Relaxed structures: Fm-3m NaI(110) on P3121 Se(10-10)

5 cells of NaI(110) on 7 of Se(10-10), with [001] along [1-21-3]; the film is strained by +4.0% and +1.5% in the plane and −1.6% along its normal. The learned potential PET-MAD placed the film on the substrate, for up to three pairs of terminations. DFT then relaxed up to 6 Å on each side of the interface, with the rest of the substrate held and the rest of the film rigid, and the same atoms of each slab alone.

The interface (40 I, 40 Na and 126 Se atoms), relaxed in r2SCAN+rVV10:
206
Lattice="4.312 5.0312 0 -17.2478 15.0937 0 0 0 53.76" pbc="T T F"
Se -1.71 4.926 7.453
Se 2.602 4.926 7.453
Se -10.334 9.957 7.453
Se -6.022 9.957 7.453
Se -1.71 9.957 7.453
Se -14.646 14.988 7.453
Se -10.334 14.988 7.453
Se 1.185 1.598 8.233
Se -7.44 6.629 8.233
Se -3.127 6.629 8.233
Se 1.185 6.629 8.233
Se -11.751 11.66 8.233
Se -7.439 11.66 8.233
Se -11.751 16.691 8.233
Se -1.693 3.26 9.148
Se 2.619 3.26 9.148
Se -6.005 8.291 9.148
Se -1.692 8.291 9.148
Se -14.628 13.322 9.148
Se -10.316 13.322 9.148
Se -6.005 13.322 9.148
Se -3.856 5.018 11.333
Se 0.455 5.018 11.333
Se -8.168 10.05 11.333
Se -3.856 10.05 11.333
Se -16.792 15.081 11.333
Se -12.48 15.081 11.333
Se -8.168 15.081 11.333
Se -0.982 1.677 12.178
Se -5.294 6.708 12.178
Se -0.982 6.708 12.178
Se -9.606 11.739 12.178
Se -5.294 11.739 12.178
Se -13.918 16.771 12.178
Se -9.606 16.771 12.178
Se -3.821 3.354 13.028
Se 0.491 3.354 13.028
Se -8.133 8.385 13.028
Se -3.821 8.385 13.028
Se -12.445 13.417 13.028
Se -8.133 13.417 13.028
Se -12.445 18.448 13.028
Se -1.665 5.031 15.061
Se 2.647 5.031 15.061
Se -10.289 10.062 15.061
Se -5.977 10.062 15.061
Se -1.665 10.062 15.061
Se -14.601 15.094 15.061
Se -10.289 15.094 15.061
Se 1.174 1.677 15.912
Se -7.45 6.708 15.912
Se -3.138 6.708 15.912
Se 1.174 6.708 15.912
Se -11.762 11.739 15.912
Se -7.45 11.739 15.912
Se -11.762 16.771 15.912
Se -1.665 3.354 16.763
Se 2.647 3.354 16.763
Se -5.977 8.385 16.763
Se -1.665 8.385 16.763
Se -14.601 13.417 16.763
Se -10.289 13.417 16.763
Se -5.977 13.417 16.763
Se -3.821 5.031 18.796
Se 0.491 5.031 18.796
Se -8.133 10.062 18.796
Se -3.821 10.062 18.796
Se -16.757 15.094 18.796
Se -12.445 15.094 18.796
Se -8.133 15.094 18.796
Se -0.982 1.677 19.646
Se -5.294 6.708 19.646
Se -0.982 6.708 19.646
Se -9.606 11.739 19.646
Se -5.294 11.739 19.646
Se -13.918 16.771 19.646
Se -9.606 16.771 19.646
Se -3.821 3.354 20.497
Se 0.491 3.354 20.497
Se -8.133 8.385 20.497
Se -3.821 8.385 20.497
Se -12.445 13.417 20.497
Se -8.133 13.417 20.497
Se -12.445 18.448 20.497
Se -1.665 5.031 22.53
Se 2.647 5.031 22.53
Se -10.289 10.062 22.53
Se -5.977 10.062 22.53
Se -1.665 10.062 22.53
Se -14.601 15.094 22.53
Se -10.289 15.094 22.53
Se 1.157 6.721 23.326
Se 1.194 1.671 23.44
Se -7.433 6.721 23.393
Se -3.112 6.725 23.399
Se -11.773 11.742 23.353
Se -7.461 11.728 23.393
Se -11.754 16.766 23.397
Se -1.707 3.36 24.23
Se 2.668 3.361 24.242
Se -5.975 8.401 24.238
Se -1.646 8.412 24.246
Se -14.597 13.419 24.229
Se -10.32 13.425 24.234
Se -6.004 13.412 24.236
Se 0.534 5.087 26.089
Se -8.198 15.1 26.172
Se -3.818 5.213 26.369
Se -8.259 10.088 26.398
Se -3.691 10.19 26.445
Se -16.682 15.061 26.498
Se -12.625 15.144 26.458
Se -0.892 6.763 27.003
Se -9.754 11.776 27.09
Se -9.715 16.722 27.058
Se -0.903 1.72 27.227
Se -14.03 16.822 27.345
Se -5.294 11.725 27.379
Se -5.034 6.902 27.483
Se -3.736 3.376 27.91
Se 0.479 3.523 27.911
Se -8.348 13.504 27.936
Se -3.384 8.524 28.077
Se -12.684 13.362 28.057
Se -8.336 8.508 28.193
Se -12.531 18.482 28.24
I -2.222 5.925 30.702
Na 3.45 5.235 30.797
I -12.137 15.417 30.824
Na -0.073 8.471 30.914
Na -3.747 11.146 30.93
I -8.949 11.909 30.917
Na -14.341 12.891 30.852
Na -6.727 14.482 30.877
I 1.336 2.721 30.99
I -5.865 8.751 30.959
Na -0.479 4.404 32.891
I 1.719 6.877 32.89
Na -3.942 7.319 32.941
Na -10.608 13.626 32.923
I -8.451 16.136 32.917
I -1.813 9.86 33.006
I -5.215 12.89 33.044
I -11.946 19.098 33.017
Na -7.365 10.376 33.094
Na -14.042 16.552 33.067
Na 3.499 5.467 35.23
I -2.158 5.873 35.215
Na 0.003 8.378 35.231
Na -6.866 14.515 35.246
Na -10.263 17.519 35.236
I 1.34 2.946 35.254
I -5.583 8.901 35.285
Na -3.439 11.436 35.275
I -9.023 11.997 35.272
I -12.406 15 35.253
Na -0.394 4.417 37.468
I 1.762 6.933 37.468
Na -3.843 7.436 37.468
I -1.687 9.951 37.468
Na -7.293 10.454 37.468
I -5.137 12.97 37.468
Na -10.742 13.473 37.468
I -8.586 15.989 37.468
Na -14.192 16.492 37.468
I -12.036 19.008 37.468
I 1.331 2.908 39.688
Na 3.487 5.423 39.688
I -2.118 5.926 39.688
Na 0.038 8.442 39.688
I -5.568 8.945 39.688
Na -3.412 11.461 39.688
I -9.018 11.964 39.688
Na -6.862 14.479 39.688
I -12.467 14.983 39.688
Na -10.311 17.498 39.688
Na -0.394 4.417 41.908
I 1.762 6.933 41.908
Na -3.843 7.436 41.908
I -1.687 9.951 41.908
Na -7.293 10.454 41.908
I -5.137 12.97 41.908
Na -10.742 13.473 41.908
I -8.586 15.989 41.908
Na -14.192 16.492 41.908
I -12.036 19.008 41.908
I 1.333 2.911 44.107
I -2.117 5.93 44.107
I -5.566 8.949 44.107
I -9.016 11.968 44.107
I -12.465 14.986 44.107
Na 3.495 5.43 44.227
Na 0.045 8.449 44.227
Na -3.404 11.467 44.227
Na -6.854 14.486 44.227
Na -10.303 17.505 44.227
Na -0.392 4.423 46.117
Na -3.842 7.441 46.117
Na -7.291 10.46 46.117
Na -10.741 13.479 46.117
Na -14.19 16.498 46.117
I 1.765 6.936 46.357
I -1.684 9.954 46.357
I -5.134 12.973 46.357
I -8.583 15.992 46.357
I -12.033 19.011 46.357

The strained slab of Fm-3m NaI(110) alone (40 I and 40 Na atoms), relaxed in r2SCAN+rVV10:
80
Lattice="4.312 5.0312 0 -17.2478 15.0937 0 0 0 28.8" pbc="T T F"
I 1.328 2.912 6.63
I -2.121 5.931 6.63
I -5.571 8.949 6.63
I -9.02 11.968 6.63
I -12.47 14.987 6.63
Na 3.479 5.426 6.884
Na 0.029 8.445 6.884
Na -3.42 11.464 6.884
Na -6.87 14.482 6.884
Na -10.319 17.501 6.884
Na -0.396 4.42 8.753
Na -3.846 7.439 8.753
Na -7.295 10.458 8.753
Na -10.745 13.476 8.753
Na -14.194 16.495 8.753
I 1.759 6.939 8.895
I -1.691 9.958 8.895
I -5.14 12.976 8.895
I -8.59 15.995 8.895
I -12.039 19.014 8.895
I 1.327 2.91 11.071
Na 3.48 5.424 11.111
I -2.123 5.929 11.071
Na 0.031 8.443 11.111
I -5.572 8.947 11.071
Na -3.419 11.461 11.111
I -9.022 11.966 11.071
Na -6.868 14.48 11.111
I -12.471 14.985 11.071
Na -10.318 17.499 11.111
Na -0.399 4.417 13.281
I 1.757 6.933 13.281
Na -3.849 7.436 13.281
I -1.693 9.951 13.281
Na -7.298 10.454 13.281
I -5.142 12.97 13.281
Na -10.748 13.473 13.281
I -8.592 15.989 13.281
Na -14.197 16.492 13.281
I -12.041 19.007 13.281
I 1.326 2.908 15.502
Na 3.482 5.423 15.502
I -2.124 5.926 15.502
Na 0.032 8.442 15.502
I -5.573 8.945 15.502
Na -3.417 11.461 15.502
I -9.023 11.964 15.502
Na -6.867 14.479 15.502
I -12.473 14.982 15.502
Na -10.317 17.498 15.502
Na -0.399 4.417 17.722
I 1.757 6.933 17.722
Na -3.849 7.436 17.722
I -1.693 9.951 17.722
Na -7.298 10.454 17.722
I -5.142 12.97 17.722
Na -10.748 13.473 17.722
I -8.592 15.989 17.722
Na -14.197 16.492 17.722
I -12.041 19.007 17.722
I 1.327 2.911 19.921
I -2.122 5.93 19.921
I -5.572 8.949 19.921
I -9.021 11.967 19.921
I -12.471 14.986 19.921
Na 3.49 5.43 20.04
Na 0.04 8.449 20.04
Na -3.41 11.467 20.04
Na -6.859 14.486 20.04
Na -10.309 17.505 20.04
Na -0.398 4.423 21.93
Na -3.847 7.441 21.93
Na -7.297 10.46 21.93
Na -10.746 13.479 21.93
Na -14.196 16.497 21.93
I 1.76 6.936 22.17
I -1.69 9.954 22.17
I -5.139 12.973 22.17
I -8.589 15.992 22.17
I -12.038 19.011 22.17
